Relaxed surfaces of Nb2CP (P63/mmc)

Miller indices refer to the conventional cell with roughly a = 3.3 Å, c = 11.5 Å. A slab's termination, or an adsorbate's site, needn't be the most stable one. Unless it was free, the lattice is the bulk crystal's, which may come from another functional.

A (10-10) slab (8 C, 16 Nb and 8 P atoms), relaxed in PBEsol:
32
Lattice="3.2663 0 0 0 11.5361 0 0 0 27.0376" pbc="T T F"
P 1.633 2.884 7.39
Nb 0 1.246 8.534
Nb 0 4.522 8.534
C 1.633 5.77 9.234
C 1.633 11.534 9.234
P 0 2.884 10.286
Nb 0 6.82 10.279
Nb 0 10.484 10.279
P 1.633 8.652 11.018
Nb 1.633 1.19 11.235
Nb 1.633 4.578 11.235
C 0 5.785 12.119
C 0 11.519 12.119
P 1.633 2.884 13.084
Nb 1.633 6.934 13.054
Nb 1.633 10.37 13.054
Nb 0 1.166 13.984
Nb 0 4.602 13.984
P 0 8.652 13.953
C 1.633 0.017 14.919
C 1.633 5.751 14.919
Nb 0 6.958 15.803
Nb 0 10.346 15.803
P 0 2.884 16.02
Nb 1.633 1.052 16.759
Nb 1.633 4.716 16.759
P 1.633 8.652 16.751
C 0 0.002 17.804
C 0 5.766 17.804
Nb 1.633 7.014 18.504
Nb 1.633 10.29 18.504
P 0 8.652 19.647

A (10-11) slab (8 C, 16 Nb and 8 P atoms), relaxed in PBEsol with the first 13 atoms held:
32
Lattice="3.2663 0 0 1.6331 11.8778 0 0 0 26.7303" pbc="T T F"
C 3.266 4.255 11.327
P 1.633 1.229 11.556
Nb 1.633 11.2 12.059
Nb 1.633 5.149 12.517
C 3.266 9.857 12.701
Nb 3.266 2.687 12.885
Nb 1.633 8.514 13.342
P 3.266 6.607 13.846
C 1.633 3.581 14.075
P 3.266 0.556 14.304
Nb 3.266 10.526 14.807
Nb 3.266 4.475 15.265
C 1.633 9.183 15.448
Nb 3.266 4.006 7.657
C 1.633 4.958 8.539
P 3.266 1.818 8.6
Nb 3.266 11.864 9.505
Nb 3.266 5.721 9.846
C 1.633 10.496 9.869
Nb 1.633 3.271 10.134
Nb 3.266 9.24 10.659
P 1.633 7.305 10.973
Nb 1.633 1.996 15.672
Nb 3.266 7.798 16.023
P 1.633 5.937 16.54
C 3.266 2.884 16.889
P 3.266 11.718 17.134
Nb 1.633 9.806 17.455
Nb 1.633 3.938 17.868
C 3.266 8.496 18.208
Nb 1.633 7.103 18.631
P 3.266 5.262 19.378

A (20-21) slab (16 C, 32 Nb and 16 P atoms), relaxed in PBEsol with the first 28 atoms held:
64
Lattice="3.2663 0 0 1.6331 23.2449 0 0 0 27.9056" pbc="T T F"
Nb 1.633 15.459 11.601
P 1.633 2.059 11.859
C 3.266 10.762 11.976
P 1.633 19.464 12.093
Nb 1.633 6.065 12.35
Nb 3.266 0.225 12.584
C 3.266 16.487 12.678
Nb 1.633 9.504 12.771
Nb 3.266 3.664 13.005
P 1.633 13.51 13.262
C 3.266 22.212 13.379
P 3.266 7.67 13.496
Nb 1.633 17.515 13.754
Nb 3.266 11.675 13.988
C 1.633 4.692 14.081
Nb 1.633 20.954 14.175
Nb 3.266 15.114 14.409
P 3.266 1.715 14.666
C 1.633 10.418 14.783
P 3.266 19.12 14.9
Nb 3.266 5.721 15.157
Nb 3.266 23.126 15.391
C 1.633 16.143 15.485
Nb 3.266 9.16 15.579
Nb 1.633 3.32 15.813
P 3.266 13.165 16.07
C 1.633 21.868 16.187
P 1.633 7.326 16.304
P 1.633 14.222 7.643
Nb 3.266 4.352 7.661
C 1.633 5.404 8.422
Nb 3.266 12.446 8.559
P 3.266 2.283 8.854
Nb 3.266 15.727 8.959
C 1.633 11.119 9.109
Nb 3.266 6.321 9.633
C 1.633 16.897 9.809
Nb 1.633 0.566 9.973
Nb 3.266 9.952 10.023
Nb 1.633 3.912 10.199
P 3.266 13.868 10.485
C 1.633 22.495 10.503
P 1.633 8.04 10.553
Nb 3.266 17.788 10.997
Nb 1.633 12.064 11.236
C 3.266 5.022 11.265
Nb 3.266 21.338 11.449
Nb 3.266 17.212 16.509
Nb 1.633 11.273 16.73
C 3.266 4.329 16.947
Nb 3.266 20.567 16.917
Nb 1.633 14.852 17.147
P 1.633 1.347 17.554
C 3.266 10.11 17.667
P 1.633 18.775 17.654
Nb 1.633 5.483 17.819
Nb 1.633 22.73 18.105
Nb 1.633 8.768 18.217
C 3.266 15.765 18.327
C 3.266 21.522 19.01
P 3.266 6.98 19.144
Nb 1.633 16.919 19.173
Nb 1.633 20.187 19.584
P 3.266 18.435 20.515

A (10-12) slab (10 C, 20 Nb and 10 P atoms), relaxed in PBEsol:
40
Lattice="3.2663 0 0 0 12.8486 0 0 0 27.6462" pbc="T T F"
Nb 0 3.211 7.636
P 0 0.87 8.096
Nb 1.633 11.76 8.613
C 1.633 3.941 8.709
C 0 10.339 8.721
P 0 6.975 9.077
Nb 1.633 8.909 9.204
Nb 1.633 2.015 9.925
Nb 0 4.549 10.101
P 1.633 12.526 10.869
Nb 0 10.591 11.016
C 0 2.669 11.272
C 1.633 9.095 11.298
Nb 0 7.642 11.595
P 1.633 5.692 11.668
Nb 0 0.817 12.485
Nb 1.633 3.314 12.625
P 0 11.29 13.423
Nb 1.633 9.317 13.491
C 1.633 1.442 13.823
C 0 7.867 13.823
P 0 4.443 14.223
Nb 1.633 6.417 14.155
Nb 1.633 12.419 15.021
Nb 0 2.067 15.161
P 1.633 10.041 15.978
Nb 0 8.091 16.051
C 1.633 6.638 16.348
C 0 0.216 16.374
Nb 0 5.142 16.631
P 1.633 3.207 16.778
Nb 0 11.184 17.545
Nb 1.633 0.869 17.721
Nb 1.633 6.824 18.442
P 0 8.758 18.569
C 0 5.394 18.925
C 1.633 11.792 18.937
Nb 1.633 3.973 19.033
P 0 2.014 19.55
Nb 0 12.522 20.01
